Relaxed surfaces of AlSbO4 (Cmmm)

Miller indices refer to the conventional cell with roughly a = 6.3 Å, b = 6.4 Å, c = 3.0 Å. A slab's termination, or an adsorbate's site, needn't be the most stable one. Unless it was free, the lattice is the bulk crystal's, which may come from another functional.

A (010) slab (3 Al, 12 O and 3 Sb atoms), relaxed in r2SCAN:
18
Lattice="3.0159 0 0 0 6.2871 0 0 0 23.3348" pbc="T T F"
O 0 0 7.107
Sb 1.508 0 8.33
O 1.508 1.996 8.343
O 1.508 4.291 8.343
Al 0 3.144 8.545
O 0 0 9.722
O 0 3.144 10.377
Al 0 0 11.667
O 1.508 1.206 11.667
Sb 1.508 3.144 11.667
O 1.508 5.081 11.667
O 0 3.144 12.958
O 0 0 13.613
Al 0 3.144 14.789
Sb 1.508 0 15.005
O 1.508 1.996 14.992
O 1.508 4.291 14.992
O 0 0 16.228

A (010) slab with H2O added as an adsorbate (6 Al, 2 H, 25 O and 6 Sb atoms), relaxed in r2SCAN with the first 22 atoms held:
39
Lattice="6.0318 0 0 0 6.2871 0 0 0 23.3348" pbc="T T F"
O 0 0 5.857
O 3.016 0 5.857
Sb 1.508 0 7.08
Sb 4.524 0 7.08
O 1.508 1.996 7.093
O 4.524 1.996 7.093
O 1.508 4.291 7.093
O 4.524 4.291 7.093
Al 0 3.144 7.295
Al 3.016 3.144 7.295
O 0 0 8.472
O 3.016 0 8.472
O 0 3.144 9.127
O 3.016 3.144 9.127
Al 0 0 10.417
Al 3.016 0 10.417
O 1.508 1.206 10.417
O 4.524 1.206 10.417
Sb 1.508 3.144 10.417
Sb 4.524 3.144 10.417
O 1.508 5.081 10.417
O 4.524 5.081 10.417
O 0.001 3.135 11.731
O 3.015 3.122 11.689
O 3.014 0.038 12.344
O 0.001 0.027 12.368
Al 3.02 3.147 13.495
Sb 1.52 0.003 13.716
Sb 4.512 0.006 13.719
O 4.505 1.986 13.738
Al 6.023 3.156 13.658
O 1.552 4.311 13.656
O 4.485 4.314 13.657
O 1.521 1.991 13.78
O 0.001 6.193 14.977
O 3.015 6.27 14.972
O 5.975 3.456 15.631
H 6.023 4.438 15.709
H 0.695 3.086 16.105

A (010) slab (6 Al, 24 O and 6 Sb atoms), relaxed in HSE06+D4 with the first 22 atoms held:
36
Lattice="6.0318 0 0 0 6.2871 0 0 0 23.3348" pbc="T T F"
O 0 0 5.857
O 3.016 0 5.857
Sb 1.508 0 7.08
Sb 4.524 0 7.08
O 1.508 1.996 7.093
O 4.524 1.996 7.093
O 1.508 4.291 7.093
O 4.524 4.291 7.093
Al 0 3.144 7.295
Al 3.016 3.144 7.295
O 0 0 8.472
O 3.016 0 8.472
O 0 3.144 9.127
O 3.016 3.144 9.127
Al 0 0 10.417
Al 3.016 0 10.417
O 1.508 1.206 10.417
O 4.524 1.206 10.417
Sb 1.508 3.144 10.417
Sb 4.524 3.144 10.417
O 1.508 5.081 10.417
O 4.524 5.081 10.417
O 0 3.144 11.69
O 3.016 3.144 11.69
O 0 0 12.345
O 3.016 0 12.345
Al 0 3.144 13.513
Al 3.016 3.144 13.513
Sb 1.508 0 13.717
Sb 4.524 0 13.717
O 1.508 1.994 13.708
O 4.524 1.994 13.708
O 1.508 4.293 13.708
O 4.524 4.293 13.708
O 0 0 14.929
O 3.016 0 14.929

A (010) slab with H2O added as an adsorbate (6 Al, 2 H, 25 O and 6 Sb atoms), relaxed in HSE06+D4 with the first 22 atoms held:
39
Lattice="6.0318 0 0 0 6.2871 0 0 0 23.3348" pbc="T T F"
O 0 0 5.857
O 3.016 0 5.857
Sb 1.508 0 7.08
Sb 4.524 0 7.08
O 1.508 1.996 7.093
O 4.524 1.996 7.093
O 1.508 4.291 7.093
O 4.524 4.291 7.093
Al 0 3.144 7.295
Al 3.016 3.144 7.295
O 0 0 8.472
O 3.016 0 8.472
O 0 3.144 9.127
O 3.016 3.144 9.127
Al 0 0 10.417
Al 3.016 0 10.417
O 1.508 1.206 10.417
O 4.524 1.206 10.417
Sb 1.508 3.144 10.417
Sb 4.524 3.144 10.417
O 1.508 5.081 10.417
O 4.524 5.081 10.417
O 0.001 3.135 11.713
O 3.015 3.121 11.672
O 0.002 0.026 12.35
O 3.015 0.038 12.326
Al 3.02 3.147 13.469
Al 6.023 3.156 13.624
O 1.555 4.314 13.621
O 4.484 4.317 13.62
Sb 1.521 0.002 13.68
Sb 4.512 0.006 13.683
O 1.521 1.987 13.745
O 4.506 1.983 13.704
O 0.002 6.188 14.929
O 3.015 6.27 14.925
O 5.975 3.47 15.586
H 6.022 4.451 15.654
H 0.69 3.103 16.065
